Relaxed point defects in TiV2C (Cmcm)

Each is one defect in a periodic cell, named by the atoms that it adds and removes. Nearby atoms may have rearranged, and its site needn't be the most stable one. Unless it was free, the lattice is the bulk crystal's, which may come from another functional.

O in place of one C atom (C23OTi24V48), relaxed in r2SCAN:
96
Lattice="0 8.7189 6.8469 -9.2043 0 -6.8469 -18.4086 -17.4377 -13.6937" pbc="T T T"
V -24.537 -14.416 -17.508
V -23.011 -16.11 -16.728
C -21.476 -15.37 -15.408
Ti -23.011 -13.531 -15.405
C -26.07 -10.986 -15.394
C -23.011 -11.007 -15.405
V -19.943 -16.105 -14.079
V -24.539 -11.748 -14.079
V -21.468 -11.742 -14.086
V -18.409 -14.404 -13.294
V -22.996 -10.054 -13.303
V -19.927 -10.059 -13.327
C -16.87 -15.163 -11.982
Ti -20.009 -12.704 -11.982
Ti -16.809 -12.704 -11.982
C -21.449 -10.82 -11.982
O -18.409 -10.576 -11.982
Ti -24.538 -8.274 -11.982
Ti -21.465 -8.283 -11.982
Ti -18.409 -8.228 -11.982
V -21.473 -5.695 -10.656
V -18.409 -5.688 -10.655
V -15.345 -5.695 -10.656
V -19.927 -10.059 -10.637
V -16.89 -10.059 -10.637
V -15.35 -11.742 -9.878
V -19.94 -7.394 -9.879
V -16.877 -7.394 -9.879
V -13.806 -7.392 -9.882
V -18.409 -11.75 -9.847
Ti -15.34 -9.163 -8.556
Ti -12.273 -9.163 -8.561
C -15.341 -6.651 -8.561
C -12.272 -6.651 -8.556
C -18.409 -6.646 -8.556
Ti -19.939 -4.803 -8.557
Ti -16.878 -4.803 -8.557
Ti -13.806 -4.812 -8.559
C -19.952 -2.267 -8.57
C -16.865 -2.267 -8.57
C -13.806 -2.289 -8.559
Ti -18.409 -9.16 -8.543
V -18.409 -3.031 -7.27
V -16.874 -7.386 -7.233
V -13.807 -7.392 -7.236
V -10.736 -7.394 -7.238
V -15.35 -3.023 -7.239
V -12.278 -3.03 -7.233
V -15.333 -5.697 -6.456
V -12.268 -5.695 -6.461
V -9.204 -5.688 -6.462
V -16.89 -1.34 -6.48
V -13.821 -1.335 -6.456
V -10.744 -1.33 -6.455
C -13.795 -6.439 -5.135
C -10.737 -6.431 -5.135
C -7.672 -6.431 -5.135
Ti -13.81 -3.918 -5.135
Ti -10.74 -3.908 -5.135
Ti -7.669 -3.908 -5.135
C -15.368 -2.101 -5.135
C -12.282 -2.07 -5.135
C -9.204 -2.064 -5.135
Ti -15.353 0.435 -5.135
Ti -12.279 0.445 -5.135
Ti -9.204 0.451 -5.135
V -13.821 -1.335 -3.814
V -10.744 -1.33 -3.815
V -7.665 -1.33 -3.815
V -12.28 3.022 -3.814
V -9.204 3.034 -3.823
V -12.278 -3.03 -3.038
V -9.204 -3.027 -3.033
V -6.131 -3.03 -3.038
V -10.739 1.333 -3.038
V -7.67 1.333 -3.038
Ti -9.204 -0.441 -1.727
Ti -6.135 -0.444 -1.714
Ti -3.069 -0.444 -1.709
C -9.204 2.073 -1.714
C -6.137 2.068 -1.709
Ti -10.735 3.916 -1.714
Ti -7.673 3.916 -1.714
C -10.747 6.451 -1.7
V -7.672 1.325 -0.391
V -4.602 1.327 -0.389
V -9.204 5.692 -0.391
V -6.14 3.024 0.386
V -3.076 3.022 0.391
V -7.665 7.389 0.392
C -4.614 2.28 1.712
C -1.538 2.274 1.712
Ti -4.598 4.801 1.712
C -6.126 6.648 1.712
V -4.588 7.384 3.033
V -3.059 5.695 3.816

N in place of one C atom (C23NTi24V48), relaxed in r2SCAN:
96
Lattice="0 8.7189 6.8469 -9.2043 0 -6.8469 -18.4086 -17.4377 -13.6937" pbc="T T T"
V -24.544 -14.407 -17.506
V -23.011 -16.108 -16.73
C -21.477 -15.369 -15.406
Ti -23.011 -13.529 -15.405
C -26.078 -11.003 -15.405
C -23.011 -11.007 -15.405
V -19.943 -16.108 -14.081
V -24.542 -11.747 -14.081
V -21.47 -11.745 -14.081
V -18.409 -14.409 -13.303
V -19.925 -10.059 -13.304
V -23.003 -10.048 -13.306
C -16.872 -15.147 -11.982
Ti -19.947 -12.647 -11.982
Ti -16.87 -12.647 -11.982
C -21.466 -10.797 -11.982
N -18.409 -10.766 -11.982
Ti -24.541 -8.267 -11.982
Ti -21.467 -8.276 -11.982
Ti -18.409 -8.259 -11.982
V -19.925 -10.059 -10.66
V -16.892 -10.059 -10.66
V -21.475 -5.691 -10.657
V -18.409 -5.69 -10.656
V -15.342 -5.691 -10.657
V -18.409 -11.745 -9.88
V -15.347 -11.745 -9.883
V -19.943 -7.392 -9.881
V -16.875 -7.392 -9.881
V -13.806 -7.389 -9.883
Ti -18.409 -9.166 -8.555
Ti -15.341 -9.167 -8.56
Ti -12.271 -9.167 -8.557
C -18.409 -6.649 -8.559
C -15.34 -6.65 -8.56
C -12.273 -6.65 -8.558
Ti -19.94 -4.808 -8.557
Ti -16.877 -4.808 -8.557
Ti -13.806 -4.81 -8.559
C -19.943 -2.284 -8.559
C -16.874 -2.284 -8.559
C -13.806 -2.289 -8.559
V -16.874 -7.389 -7.234
V -13.807 -7.389 -7.234
V -10.738 -7.392 -7.236
V -18.409 -3.026 -7.237
V -15.347 -3.026 -7.235
V -12.275 -3.028 -7.234
V -15.339 -5.689 -6.459
V -12.271 -5.691 -6.46
V -9.204 -5.69 -6.461
V -16.892 -1.34 -6.457
V -13.814 -1.329 -6.459
V -10.741 -1.329 -6.459
C -13.803 -6.429 -5.135
C -10.737 -6.431 -5.135
C -7.672 -6.431 -5.135
Ti -13.81 -3.909 -5.135
Ti -10.739 -3.906 -5.135
Ti -7.67 -3.906 -5.135
C -15.351 -2.078 -5.135
C -12.277 -2.067 -5.135
C -9.204 -2.066 -5.135
Ti -15.35 0.443 -5.135
Ti -12.276 0.452 -5.135
Ti -9.204 0.451 -5.135
V -13.814 -1.329 -3.812
V -10.741 -1.329 -3.811
V -7.668 -1.329 -3.811
V -12.274 3.03 -3.812
V -9.204 3.029 -3.815
V -12.275 -3.028 -3.036
V -9.204 -3.029 -3.035
V -6.134 -3.028 -3.036
V -10.739 1.33 -3.036
V -7.67 1.33 -3.036
Ti -9.204 -0.447 -1.715
Ti -6.137 -0.448 -1.711
Ti -3.067 -0.448 -1.713
C -9.204 2.07 -1.712
C -6.136 2.069 -1.711
Ti -10.736 3.911 -1.714
Ti -7.673 3.911 -1.714
C -10.739 6.435 -1.711
V -7.67 1.327 -0.39
V -4.602 1.33 -0.387
V -9.204 5.69 -0.389
V -6.138 3.028 0.387
V -3.069 3.03 0.388
V -7.668 7.39 0.388
C -4.606 2.29 1.712
C -1.536 2.291 1.712
Ti -4.599 4.809 1.712
C -6.132 6.652 1.712
V -4.595 7.39 3.035
V -3.062 5.693 3.811

Cl in place of one C atom (C23ClTi24V48), relaxed in r2SCAN:
96
Lattice="0 8.7189 6.8469 -9.2043 0 -6.8469 -18.4086 -17.4377 -13.6937" pbc="T T T"
V -24.533 -14.422 -17.505
V -23.009 -16.11 -16.729
C -21.478 -15.368 -15.407
Ti -23.011 -13.531 -15.405
C -26.067 -10.989 -15.374
C -23.011 -11.004 -15.405
V -19.941 -16.104 -14.082
V -24.537 -11.751 -14.072
V -21.478 -11.746 -14.096
V -20.002 -10.03 -13.366
V -18.409 -14.408 -13.298
V -23.007 -10.054 -13.305
C -16.869 -15.165 -11.982
Ti -20.021 -12.737 -11.982
Ti -16.796 -12.737 -11.982
Cl -18.409 -10.886 -11.982
C -21.478 -10.793 -11.982
Ti -24.544 -8.273 -11.982
Ti -21.484 -8.262 -11.982
Ti -18.409 -8.195 -11.982
V -21.477 -5.687 -10.655
V -18.409 -5.68 -10.655
V -15.34 -5.687 -10.655
V -20.002 -10.03 -10.598
V -16.815 -10.03 -10.598
V -15.339 -11.746 -9.868
V -19.945 -7.382 -9.879
V -16.872 -7.382 -9.879
V -13.808 -7.391 -9.882
V -18.409 -11.75 -9.804
Ti -12.279 -9.159 -8.571
C -18.409 -6.645 -8.561
C -15.339 -6.649 -8.56
C -12.273 -6.649 -8.557
Ti -19.946 -4.807 -8.562
Ti -16.871 -4.807 -8.562
Ti -13.806 -4.813 -8.559
C -19.954 -2.271 -8.59
C -16.863 -2.271 -8.59
C -13.806 -2.285 -8.559
Ti -15.334 -9.159 -8.546
Ti -18.409 -9.149 -8.536
V -18.409 -3.031 -7.313
V -16.876 -7.385 -7.235
V -13.805 -7.391 -7.235
V -10.741 -7.382 -7.238
V -15.339 -3.027 -7.249
V -12.28 -3.032 -7.225
V -15.328 -5.703 -6.459
V -12.272 -5.687 -6.462
V -9.204 -5.68 -6.462
V -16.815 -1.311 -6.519
V -13.81 -1.335 -6.458
V -10.742 -1.327 -6.453
C -13.796 -6.437 -5.135
C -10.74 -6.417 -5.135
C -7.668 -6.417 -5.135
Ti -13.808 -3.916 -5.135
Ti -10.742 -3.905 -5.135
Ti -7.667 -3.905 -5.135
C -15.339 -2.074 -5.135
C -12.278 -2.068 -5.135
C -9.204 -2.058 -5.135
Ti -12.273 0.446 -5.135
Ti -15.333 0.457 -5.135
Ti -9.204 0.456 -5.135
V -13.81 -1.335 -3.812
V -10.742 -1.327 -3.817
V -7.667 -1.327 -3.817
V -12.285 3.016 -3.812
V -9.204 3.03 -3.819
V -12.28 -3.032 -3.045
V -9.204 -3.029 -3.048
V -6.129 -3.032 -3.045
V -10.737 1.334 -3.035
V -7.672 1.334 -3.035
Ti -9.204 -0.431 -1.734
Ti -6.13 -0.44 -1.724
Ti -3.075 -0.44 -1.699
C -9.204 2.074 -1.709
C -6.135 2.07 -1.71
Ti -10.742 3.912 -1.708
Ti -7.667 3.912 -1.708
C -10.75 6.448 -1.681
V -7.668 1.336 -0.391
V -4.604 1.328 -0.389
V -9.204 5.69 -0.376
V -6.136 3.032 0.384
V -3.08 3.016 0.388
V -7.667 7.392 0.394
C -4.612 2.282 1.712
C -1.54 2.273 1.712
Ti -4.601 4.803 1.712
C -6.131 6.651 1.712
V -4.599 7.384 3.034
V -3.069 5.692 3.826

B in place of one C atom (BC23Ti24V48), relaxed in r2SCAN:
96
Lattice="0 8.7189 6.8469 -9.2043 0 -6.8469 -18.4086 -17.4377 -13.6937" pbc="T T T"
V -24.544 -14.41 -17.503
V -23.01 -16.111 -16.73
C -21.476 -15.374 -15.405
Ti -23.011 -13.534 -15.405
C -26.077 -11.018 -15.4
C -23.011 -11.017 -15.405
V -19.942 -16.11 -14.08
V -24.546 -11.752 -14.078
V -21.484 -11.753 -14.082
V -18.409 -14.406 -13.31
V -23.018 -10.049 -13.307
V -19.973 -10.031 -13.325
C -16.876 -15.148 -11.982
Ti -19.962 -12.627 -11.982
Ti -16.855 -12.627 -11.982
C -21.481 -10.777 -11.982
B -18.409 -10.794 -11.982
Ti -24.548 -8.267 -11.982
Ti -21.488 -8.254 -11.982
Ti -18.409 -8.247 -11.982
V -21.479 -5.685 -10.656
V -18.409 -5.682 -10.657
V -15.339 -5.685 -10.656
V -19.973 -10.031 -10.639
V -16.844 -10.031 -10.639
V -18.409 -11.758 -9.867
V -15.333 -11.753 -9.882
V -19.943 -7.388 -9.887
V -16.875 -7.388 -9.887
V -13.807 -7.392 -9.883
Ti -18.409 -9.177 -8.56
Ti -15.338 -9.175 -8.555
Ti -12.275 -9.175 -8.563
C -18.409 -6.655 -8.558
C -15.341 -6.655 -8.558
C -12.272 -6.655 -8.559
Ti -19.946 -4.817 -8.562
Ti -16.871 -4.817 -8.562
Ti -13.806 -4.815 -8.559
C -19.945 -2.299 -8.564
C -16.872 -2.299 -8.564
C -13.806 -2.298 -8.559
V -18.409 -3.04 -7.25
V -16.876 -7.391 -7.233
V -13.805 -7.392 -7.234
V -10.738 -7.388 -7.23
V -15.333 -3.034 -7.235
V -12.271 -3.033 -7.231
V -15.34 -5.691 -6.461
V -12.274 -5.685 -6.461
V -9.204 -5.682 -6.461
V -16.844 -1.312 -6.478
V -13.799 -1.33 -6.46
V -10.736 -1.328 -6.459
C -13.808 -6.424 -5.135
C -10.741 -6.415 -5.135
C -7.668 -6.415 -5.135
Ti -13.803 -3.906 -5.135
Ti -10.739 -3.907 -5.135
Ti -7.67 -3.907 -5.135
C -15.336 -2.059 -5.135
C -12.269 -2.067 -5.135
C -9.204 -2.065 -5.135
Ti -15.329 0.465 -5.135
Ti -12.269 0.452 -5.135
Ti -9.204 0.454 -5.135
V -13.799 -1.33 -3.81
V -10.736 -1.328 -3.811
V -7.672 -1.328 -3.811
V -12.273 3.028 -3.809
V -9.204 3.032 -3.807
V -12.271 -3.033 -3.039
V -9.204 -3.032 -3.041
V -6.138 -3.033 -3.039
V -10.737 1.327 -3.037
V -7.671 1.327 -3.037
Ti -9.204 -0.458 -1.711
Ti -6.134 -0.456 -1.716
Ti -3.071 -0.456 -1.708
C -9.204 2.064 -1.712
C -6.137 2.064 -1.712
Ti -10.742 3.902 -1.709
Ti -7.667 3.902 -1.709
C -10.741 6.42 -1.706
V -7.67 1.331 -0.383
V -4.603 1.327 -0.387
V -9.204 5.687 -0.383
V -6.134 3.034 0.386
V -3.069 3.028 0.385
V -7.672 7.391 0.387
C -4.6 2.295 1.712
C -1.532 2.29 1.712
Ti -4.605 4.813 1.712
C -6.14 6.652 1.712
V -4.61 7.389 3.036
V -3.075 5.684 3.811

F in place of one C atom (C23FTi24V48), relaxed in r2SCAN:
96
Lattice="0 8.7189 6.8469 -9.2043 0 -6.8469 -18.4086 -17.4377 -13.6937" pbc="T T T"
V -24.53 -14.425 -17.508
V -23.009 -16.115 -16.727
C -21.473 -15.371 -15.408
Ti -23.008 -13.538 -15.405
C -26.054 -10.976 -15.373
C -23.008 -11.013 -15.405
V -19.94 -16.101 -14.078
V -24.532 -11.752 -14.072
V -21.469 -11.748 -14.092
V -19.956 -10.062 -13.378
V -18.406 -14.398 -13.29
V -22.991 -10.061 -13.3
C -16.865 -15.179 -11.981
Ti -20.046 -12.731 -11.981
Ti -16.766 -12.731 -11.981
C -21.431 -10.83 -11.981
F -18.406 -10.293 -11.981
Ti -24.535 -8.281 -11.981
Ti -21.471 -8.28 -11.981
Ti -18.406 -8.145 -11.981
V -21.47 -5.698 -10.651
V -18.406 -5.678 -10.651
V -15.342 -5.697 -10.651
V -19.956 -10.061 -10.584
V -16.856 -10.061 -10.584
V -15.343 -11.748 -9.87
V -19.935 -7.397 -9.881
V -16.877 -7.397 -9.881
V -13.803 -7.396 -9.88
V -18.406 -11.772 -9.786
Ti -12.272 -9.16 -8.569
C -15.339 -6.652 -8.561
C -12.269 -6.652 -8.554
C -18.406 -6.643 -8.554
Ti -19.942 -4.805 -8.562
Ti -16.87 -4.805 -8.562
Ti -13.804 -4.819 -8.558
C -19.962 -2.257 -8.589
C -16.85 -2.257 -8.589
C -13.804 -2.294 -8.558
Ti -18.406 -9.157 -8.518
Ti -15.335 -9.16 -8.546
V -18.406 -3.054 -7.33
V -16.872 -7.382 -7.231
V -13.805 -7.396 -7.235
V -10.731 -7.397 -7.234
V -15.343 -3.029 -7.245
V -12.28 -3.033 -7.226
V -15.326 -5.706 -6.454
V -12.265 -5.698 -6.464
V -9.202 -5.678 -6.464
V -16.856 -1.342 -6.531
V -13.821 -1.342 -6.453
V -10.743 -1.329 -6.447
C -13.786 -6.447 -5.134
C -10.739 -6.413 -5.134
C -7.665 -6.413 -5.134
Ti -13.807 -3.923 -5.134
Ti -10.74 -3.911 -5.134
Ti -7.663 -3.911 -5.134
C -15.381 -2.111 -5.134
C -12.284 -2.076 -5.134
C -9.202 -2.059 -5.134
Ti -15.341 0.439 -5.134
Ti -12.277 0.438 -5.134
Ti -9.202 0.453 -5.134
V -13.821 -1.342 -3.815
V -10.744 -1.329 -3.821
V -7.66 -1.329 -3.821
V -12.282 3.013 -3.814
V -9.202 3.04 -3.825
V -12.28 -3.033 -3.043
V -9.202 -3.026 -3.039
V -6.123 -3.033 -3.043
V -10.736 1.337 -3.037
V -7.668 1.337 -3.037
Ti -9.202 -0.438 -1.75
Ti -6.131 -0.441 -1.722
Ti -3.068 -0.441 -1.699
C -9.202 2.075 -1.715
C -6.135 2.067 -1.707
Ti -10.738 3.914 -1.707
Ti -7.665 3.914 -1.707
C -10.758 6.462 -1.679
V -7.672 1.322 -0.388
V -4.599 1.323 -0.388
V -9.202 5.693 -0.383
V -6.138 3.021 0.383
V -3.078 3.013 0.392
V -7.66 7.39 0.399
C -4.617 2.272 1.713
C -1.538 2.259 1.713
Ti -4.597 4.796 1.713
C -6.119 6.643 1.713
V -4.582 7.377 3.032
V -3.06 5.69 3.823
